Relaxed crystal structures

Rb2TaBr4F2 (C2/m), relaxed in r2SCAN+rVV10:
{"group": "C2/m", "cell": {"a": 9.258, "b": 10.496, "c": 6.95, "beta": 130.22}, "sites": [["Rb", "4g", 0, 0.2117, 0], ["Ta", "2c", 0, 0, 0.5], ["Br", "4h", 0, 0.2483, 0.5], ["Br", "4i", 0.2891, 0, 0.9796], ["F", "4i", 0.1562, 0, 0.41]]}

TaBr2F2 (Cmce), relaxed in r2SCAN+rVV10:
{"group": "Cmce", "cell": {"a": 15.514, "b": 6.25, "c": 4.905}, "sites": [["Ta", "4a", 0, 0, 0], ["Br", "8d", 0.1578, 0, 0], ["F", "8f", 0, 0.1968, 0.3362]]}

TaBr2F2 (P21/c), relaxed in r2SCAN+rVV10:
{"group": "P2_1/c", "cell": {"a": 6.228, "b": 6.053, "c": 6.787, "beta": 119.41}, "sites": [["Ta", "2a", 0, 0, 0], ["Br", "4e", -0.1979, 0.1557, -0.4156], ["F", "4e", 0.2932, 0.1555, 0.0885]]}

TaBr2F2 (Pc), relaxed in r2SCAN+rVV10:
{"group": "Pc", "cell": {"a": 7.074, "b": 11.069, "c": 6.933, "beta": 115.13}, "sites": [["Ta", "2a", 0, 0.1232, 0], ["Ta", "2a", 0.4641, 0.3602, 0.9102], ["Br", "2a", 0.2132, 0.0313, 0.3933], ["Br", "2a", 0.3562, 0.2588, 0.1806], ["Br", "2a", 0.6293, 0.4472, 0.6593], ["Br", "2a", 0.8558, 0.2842, 0.174], ["F", "2a", 0.2235, 0.4519, 0.7812], ["F", "2a", 0.4563, 0.2135, 0.7748], ["F", "2a", 0.7947, 0.011, 0.9733], ["F", "2a", 0.9514, 0.2179, 0.7615]]}

NaTaF4 (P21/c), relaxed in r2SCAN+rVV10:
{"group": "P2_1/c", "cell": {"a": 6.186, "b": 4.329, "c": 6.569, "beta": 111.25}, "sites": [["Ta", "2a", 0, 0, 0], ["Na", "2d", 0.5, 0, 0.5], ["F", "4e", -0.1286, 0.2842, 0.1801], ["F", "4e", 0.3228, 0.1673, 0.1485]]}

TaMn4As4F (I-4), relaxed in r2SCAN+rVV10:
{"group": "I-4", "cell": {"a": 8.93, "c": 5.449}, "sites": [["Ta", "2a", 0, 0, 0], ["F", "2c", 0, 0.5, 0.25], ["Mn", "8g", 0.3931, -0.1917, -0.0574], ["As", "8g", 0.2166, -0.0799, 0.2465]]}

TaMnAs2F (Ima2), relaxed in r2SCAN+rVV10:
{"group": "Ima2", "cell": {"a": 4.838, "b": 7.005, "c": 10.419}, "sites": [["Ta", "4b", 0.25, 0.2437, 0], ["Mn", "4b", 0.25, 0.6257, 0.1961], ["As", "4b", 0.25, 0.2367, 0.7411], ["As", "4b", 0.25, 0.6149, 0.9575], ["F", "4a", 0, 0, 0.9935]]}

Mn2TaAs2F3 (C2), relaxed in r2SCAN+rVV10:
{"group": "C2", "cell": {"a": 13.167, "b": 3.495, "c": 9.845, "beta": 141.67}, "sites": [["Ta", "2a", 0, 0, 0], ["Mn", "4c", -0.166, -0.0573, -0.5324], ["As", "4c", -0.0209, 0.4495, -0.2192], ["F", "4c", 0.2414, -0.0517, 0.2327], ["F", "2b", 0, -0.0451, 0.5]]}

Mn2TaAs2F3 (C2), relaxed in PBE0:
{"group": "C2", "cell": {"a": 13.978, "b": 3.475, "c": 10.078, "beta": 142.03}, "sites": [["Ta", "2a", 0, 0, 0], ["Mn", "4c", -0.1658, -0.062, -0.5467], ["As", "4c", -0.0387, 0.4477, -0.2317], ["F", "4c", 0.2301, -0.0516, 0.2175], ["F", "2b", 0, -0.044, 0.5]]}

Mn2TaAs2F3 (Amm2), relaxed in r2SCAN+rVV10:
{"group": "Amm2", "cell": {"a": 7.93, "b": 6.164, "c": 5.827}, "sites": [["F", "2a", 0, 0, 0], ["Mn", "4d", 0, 0.253, 0.2464], ["As", "4c", 0.2029, 0, 0.4934], ["Ta", "2b", 0.5, 0, 0.6288], ["F", "4e", 0.5, 0.2849, 0.3776]]}

Mn2TaAs2F3 (Cm), relaxed in r2SCAN+rVV10:
{"group": "Cm", "cell": {"a": 5.414, "b": 6.071, "c": 8.11, "beta": 103.4}, "sites": [["Mn", "4b", 0.25, 0.2463, 0], ["As", "2a", 0.0586, 0, 0.1814], ["As", "2a", 0.4429, 0, 0.8174], ["Ta", "2a", 0.1558, 0, 0.513], ["F", "4b", 0.48, 0.2049, 0.4734], ["F", "2a", -0.1002, 0, 0.6347]]}
